Crystal record: Hf2Pt2ZnHg (C2/m)

This crystal was modelled from HfPtZn (Cmcm; itself a constructed crystal) by replacing 50% of the Zn by Hg in an ordered pattern.

We optimised the atoms and lattice with plane-wave r2SCAN in our DFT code, keeping the symmetry. For comparison we relaxed it with the hybrid HSE06 (our DFT code), PBEsol (our DFT code) and the machine-learned potential SevenNet-l3i5.

Computing times, on virtual CPUs of a shared AMD EPYC server
Method | k-points | One run
r2SCAN (our DFT code) | 9×9×7 | 2.3 min on 1 CPU
PBEsol (our DFT code) | 9×9×7 | 89 s on 1 CPU
TM (VASP) | 9×9×7 | not given
r2SCAN+SOC (our DFT code) | 9×9×7 | 2.3 min on 2 CPUs
HSE06 (our DFT code) | 7×7×6 | 55 s on 6 CPUs
SevenNet-l3i5 | n/a | under 1 s on 1 CPU
One run is the wall time to compute the 6-atom cell from scratch, at fixed geometry with those k-points, plus any analysis of its bands, orbitals and charges, which differs between methods.

HSE06 tends to make a metal's bands too wide and its moments too large, so a GGA is often nearer to measurement. The density of states is a broadened average over interpolated bands, and can be 20% or more from the value at the Fermi level itself.

Monoclinic, C2/m (No. 12), with a = 8.938 Å, b = 4.412 Å, c = 5.463 Å, β = 94.5°
Hg 2a (0, 0, 0)
Zn 2c (0, 0, 1/2)
Hf 4i (0.699, 0, 0.242)
Pt 4i (0.380, 0, 0.279)

At 0 K, r2SCAN finds no imaginary vibration at the zone centre.

Property | Method and value
Formation energy (eV/atom) | r2SCAN gives −0.801, HSE06 gives −0.866, PBEsol gives −0.759, SevenNet-l3i5 gives −0.759
Volume per atom (Å³) | r2SCAN gives 17.90, HSE06 gives 17.98, PBEsol gives 17.58, SevenNet-l3i5 gives 18.24
Bulk modulus (GPa) | HSE06 gives 166, PBEsol gives 172, SevenNet-l3i5 gives 146
Density of states at E_F (states/eV per atom) | r2SCAN gives 0.34, HSE06 gives 0.25, PBEsol gives 0.38
Shear modulus (GPa) | HSE06 gives 68, PBEsol gives 62, SevenNet-l3i5 gives 36
Debye temperature from elasticity (K) | HSE06 gives 265, PBEsol gives 253, SevenNet-l3i5 gives 194
Highest phonon at Γ (cm⁻¹) | r2SCAN gives 200, HSE06 gives 204, PBEsol gives 203, SevenNet-l3i5 gives 205

It has no band gap in r2SCAN. It has none in HSE06 either.